Relaxed crystal structures

YTiNbO6 (P212121), relaxed in r2SCAN:
{"group": "P2_12_12_1", "cell": {"a": 11.022, "b": 7.373, "c": 5.192}, "sites": [["Y", "4a", 0.0456, 0.2468, 0.7938], ["Ti", "4a", 0.1489, 0.9916, 0.2851], ["Nb", "4a", 0.1384, 0.5094, 0.2844], ["O", "4a", 0.9715, 0.0435, 0.4965], ["O", "4a", 0.9733, 0.4583, 0.4853], ["O", "4a", 0.2104, 0.0652, 0.6268], ["O", "4a", 0.2078, 0.4322, 0.6367], ["O", "4a", 0.1435, 0.2497, 0.1904], ["O", "4a", 0.1167, 0.7524, 0.4274]]}

YTiNbO6 (P21/m), relaxed in r2SCAN:
{"group": "P2_1/m", "cell": {"a": 11.032, "b": 7.378, "c": 5.188, "beta": 89.1}, "sites": [["Y", "2e", 0.0404, 0.25, 0.5514], ["Y", "2e", 0.452, 0.75, 0.0374], ["Ti", "4f", 0.1353, 0.9929, 0.0322], ["Nb", "4f", 0.3499, 0.0093, 0.5402], ["O", "4f", 0.9745, 0.0411, 0.2384], ["O", "4f", 0.5276, 0.9562, 0.7391], ["O", "4f", 0.2068, 0.0674, 0.3832], ["O", "4f", 0.2901, 0.9337, 0.8807], ["O", "2e", 0.1431, 0.25, 0.9387], ["O", "2e", 0.3558, 0.75, 0.436], ["O", "2e", 0.1189, 0.75, 0.1685], ["O", "2e", 0.3855, 0.25, 0.6834]]}

YTiNbO6 (P21/c), relaxed in r2SCAN:
{"group": "P2_1/n", "cell": {"a": 5.184, "b": 11.02, "c": 7.375, "beta": 90.04}, "sites": [["Y", "4e", 0.5437, 0.0443, 0.2485], ["Ti", "4e", 0.0319, 0.1377, 0.99], ["Nb", "4e", 0.0385, 0.1484, 0.5071], ["O", "4e", 0.238, 0.9734, 0.0424], ["O", "4e", 0.2407, 0.9727, 0.4575], ["O", "4e", 0.3801, 0.206, 0.0674], ["O", "4e", 0.3826, 0.2115, 0.4341], ["O", "4e", 0.9386, 0.1435, 0.2491], ["O", "4e", 0.1763, 0.1169, 0.7515]]}

YTiNbO6 (P21/c), relaxed in LDA:
{"group": "P2_1/n", "cell": {"a": 5.103, "b": 10.883, "c": 7.294, "beta": 90.05}, "sites": [["Y", "4e", 0.5439, 0.0449, 0.2481], ["Ti", "4e", 0.0354, 0.1373, 0.991], ["Nb", "4e", 0.0421, 0.1478, 0.5071], ["O", "4e", 0.2386, 0.974, 0.0427], ["O", "4e", 0.2415, 0.9734, 0.4573], ["O", "4e", 0.3822, 0.2051, 0.0691], ["O", "4e", 0.3871, 0.2107, 0.432], ["O", "4e", 0.9388, 0.144, 0.2484], ["O", "4e", 0.18, 0.1169, 0.7519]]}

YTiTaO6 (P21/c), relaxed in r2SCAN:
{"group": "P2_1/n", "cell": {"a": 5.189, "b": 10.998, "c": 7.381, "beta": 90.04}, "sites": [["Y", "4e", 0.544, 0.0446, 0.247], ["Ti", "4e", 0.035, 0.1376, 0.9909], ["Ta", "4e", 0.0425, 0.1474, 0.5063], ["O", "4e", 0.2374, 0.9736, 0.0421], ["O", "4e", 0.2395, 0.9742, 0.4575], ["O", "4e", 0.38, 0.2065, 0.0671], ["O", "4e", 0.3828, 0.2113, 0.4344], ["O", "4e", 0.938, 0.1436, 0.2494], ["O", "4e", 0.1756, 0.1169, 0.7518]]}

Y2Ti3MoO12 (P-1), relaxed in r2SCAN:
{"group": "P-1", "cell": {"a": 10.907, "b": 7.312, "c": 5.161, "alpha": 89.95, "beta": 89.13, "gamma": 90.49}, "sites": [["Y", "2i", 0.0419, 0.2607, 0.5501], ["Y", "2i", 0.4531, 0.7377, 0.0364], ["Ti", "2i", 0.1337, -0.0032, 0.0232], ["Ti", "2i", 0.142, 0.5134, 0.0387], ["Ti", "2i", 0.3543, 0.486, 0.5391], ["Mo", "2i", 0.3501, 0.005, 0.5367], ["O", "2i", 0.9767, 0.0422, 0.2409], ["O", "2i", 0.9727, 0.4587, 0.2379], ["O", "2i", 0.5307, 0.9552, 0.7343], ["O", "2i", 0.5281, 0.5394, 0.738], ["O", "2i", 0.2121, 0.0652, 0.3869], ["O", "2i", 0.2119, 0.4336, 0.3811], ["O", "2i", 0.2943, 0.934, 0.8699], ["O", "2i", 0.2913, 0.5639, 0.8754], ["O", "2i", 0.1454, 0.2447, 0.941], ["O", "2i", 0.3558, 0.757, 0.4428], ["O", "2i", 0.1218, 0.7532, 0.1731], ["O", "2i", 0.3843, 0.2406, 0.6725]]}

YTiVO6 (P21/c), relaxed in r2SCAN:
{"group": "P2_1/n", "cell": {"a": 5.118, "b": 10.687, "c": 7.269, "beta": 89.87}, "sites": [["Y", "4e", 0.5412, 0.0444, 0.2523], ["Ti", "4e", 0.0339, 0.1409, 0.9713], ["V", "4e", 0.0236, 0.1469, 0.4928], ["O", "4e", 0.2415, 0.9743, 0.0396], ["O", "4e", 0.2316, 0.9661, 0.4559], ["O", "4e", 0.3842, 0.2157, 0.0605], ["O", "4e", 0.3682, 0.2071, 0.4368], ["O", "4e", 0.9484, 0.1456, 0.2584], ["O", "4e", 0.1725, 0.1191, 0.7428]]}

Y2Ti3MoO12 (P21/c), relaxed in r2SCAN:
{"group": "P2_1/c", "cell": {"a": 10.891, "b": 7.301, "c": 10.329, "beta": 89.14}, "sites": [["Y", "4e", 0.0414, 0.2519, 0.2759], ["Y", "4e", 0.4528, 0.7481, 0.0194], ["Ti", "4e", 0.1391, 0.9845, 0.0097], ["Ti", "4e", 0.1359, 0.4988, 0.0226], ["Ti", "4e", 0.3506, 0.4918, 0.2682], ["Mo", "4e", 0.3539, 0.0083, 0.2706], ["O", "4e", 0.9748, 0.0437, 0.1208], ["O", "4e", 0.9746, 0.4595, 0.1189], ["O", "4e", 0.5276, 0.9582, 0.3688], ["O", "4e", 0.5311, 0.542, 0.3678], ["O", "4e", 0.2143, 0.0642, 0.1936], ["O", "4e", 0.2098, 0.4323, 0.1916], ["O", "4e", 0.2927, 0.9358, 0.4354], ["O", "4e", 0.2928, 0.5651, 0.4377], ["O", "4e", 0.1449, 0.2502, 0.4707], ["O", "4e", 0.3563, 0.7549, 0.2213], ["O", "4e", 0.1217, 0.7512, 0.0863], ["O", "4e", 0.3837, 0.2453, 0.3357]]}

Y2Ti3MoO12 (P21/c), relaxed in r2SCAN:
{"group": "P2_1/c", "cell": {"a": 11.991, "b": 7.306, "c": 10.341, "beta": 114.74}, "sites": [["Y", "4e", 0.0411, 0.252, 0.2975], ["Y", "4e", 0.4541, 0.7552, 0.2458], ["Ti", "4e", 0.1396, 0.9858, 0.0771], ["Ti", "4e", 0.1345, 0.4976, 0.0973], ["Ti", "4e", 0.3581, 0.485, 0.4488], ["Mo", "4e", 0.3481, 0.0029, 0.445], ["O", "4e", 0.9746, 0.0435, 0.1088], ["O", "4e", 0.9763, 0.4594, 0.1071], ["O", "4e", 0.5303, 0.9541, 0.6309], ["O", "4e", 0.5272, 0.5371, 0.6337], ["O", "4e", 0.2112, 0.0643, 0.2988], ["O", "4e", 0.2125, 0.4318, 0.2975], ["O", "4e", 0.2942, 0.9357, 0.5816], ["O", "4e", 0.2922, 0.5665, 0.5833], ["O", "4e", 0.145, 0.2506, 0.5427], ["O", "4e", 0.3557, 0.7572, 0.3981], ["O", "4e", 0.1221, 0.7505, 0.1464], ["O", "4e", 0.3841, 0.2421, 0.5278]]}

Y2Ti3WO12 (P21/c), relaxed in r2SCAN:
{"group": "P2_1/c", "cell": {"a": 10.892, "b": 7.312, "c": 10.336, "beta": 89.3}, "sites": [["Y", "4e", 0.0421, 0.2513, 0.2757], ["Y", "4e", 0.4525, 0.7493, 0.0196], ["Ti", "4e", 0.1383, 0.984, 0.0121], ["Ti", "4e", 0.1358, 0.4982, 0.0219], ["Ti", "4e", 0.3491, 0.4929, 0.2702], ["W", "4e", 0.356, 0.0083, 0.2717], ["O", "4e", 0.9748, 0.0431, 0.1203], ["O", "4e", 0.9747, 0.4591, 0.1189], ["O", "4e", 0.5251, 0.9596, 0.3673], ["O", "4e", 0.5318, 0.5438, 0.3693], ["O", "4e", 0.2142, 0.0645, 0.194], ["O", "4e", 0.2099, 0.4337, 0.192], ["O", "4e", 0.2927, 0.9366, 0.4364], ["O", "4e", 0.2922, 0.5658, 0.4378], ["O", "4e", 0.1448, 0.2496, 0.4711], ["O", "4e", 0.3567, 0.7556, 0.2212], ["O", "4e", 0.1211, 0.7512, 0.0864], ["O", "4e", 0.3839, 0.2475, 0.3359]]}

Y2Ti3MoO12 (P-1), relaxed in r2SCAN:
{"group": "P-1", "cell": {"a": 14.482, "b": 5.549, "c": 5.156, "alpha": 89.18, "beta": 90.27, "gamma": 90.82}, "sites": [["Y", "2i", -0.0002, 0.2415, 0.7572], ["Y", "2i", 0.5009, 0.2672, 0.2443], ["Mo", "2i", 0.1731, 0.3249, 0.3237], ["Ti", "2i", 0.167, 0.696, 0.822], ["Ti", "2i", 0.3397, 0.1669, 0.8085], ["Ti", "2i", 0.3345, 0.8082, 0.3299], ["O", "2i", 0.0887, 0.1007, 0.4121], ["O", "2i", 0.0858, 0.9157, 0.9131], ["O", "2i", 0.4125, 0.4049, 0.9122], ["O", "2i", 0.4137, 0.5876, 0.4158], ["O", "2i", 0.0912, 0.4424, 0.0487], ["O", "2i", 0.0926, 0.5669, 0.5418], ["O", "2i", 0.4086, 0.0613, 0.5305], ["O", "2i", 0.403, 0.9403, 0.0357], ["O", "2i", 0.252, 0.1531, 0.1411], ["O", "2i", 0.2595, 0.861, 0.6486], ["O", "2i", 0.2398, 0.3593, 0.631], ["O", "2i", 0.2368, 0.6388, 0.159]]}

Y2Ti3MoO12 (P21), relaxed in r2SCAN:
{"group": "P2_1", "cell": {"a": 5.16, "b": 10.905, "c": 7.307, "beta": 90.02}, "sites": [["Y", "2a", 0.2986, 0.044, -0.0031], ["Y", "2a", 0.2075, 0.9556, 0.4947], ["Ti", "2a", 0.7931, 0.1497, 0.7346], ["Ti", "2a", 0.7248, 0.8729, 0.7545], ["Mo", "2a", 0.7946, 0.1479, 0.2504], ["Ti", "2a", 0.7173, 0.855, 0.2375], ["O", "2a", 1.0035, 0.9725, 0.7902], ["O", "2a", 0.5217, 0.0254, 0.7074], ["O", "2a", 0.9928, 0.9749, 0.2064], ["O", "2a", 0.5201, 0.0325, 0.2912], ["O", "2a", 0.1275, 0.2088, 0.8158], ["O", "2a", 0.3612, 0.7869, 0.6851], ["O", "2a", 0.1224, 0.2082, 0.1854], ["O", "2a", 0.3702, 0.7913, 0.316], ["O", "2a", 0.6941, 0.1465, 0.0032], ["O", "2a", 0.8098, 0.8577, 0.5007], ["O", "2a", 0.9251, 0.1194, 0.4948], ["O", "2a", 0.5798, 0.8824, 0.9984]]}
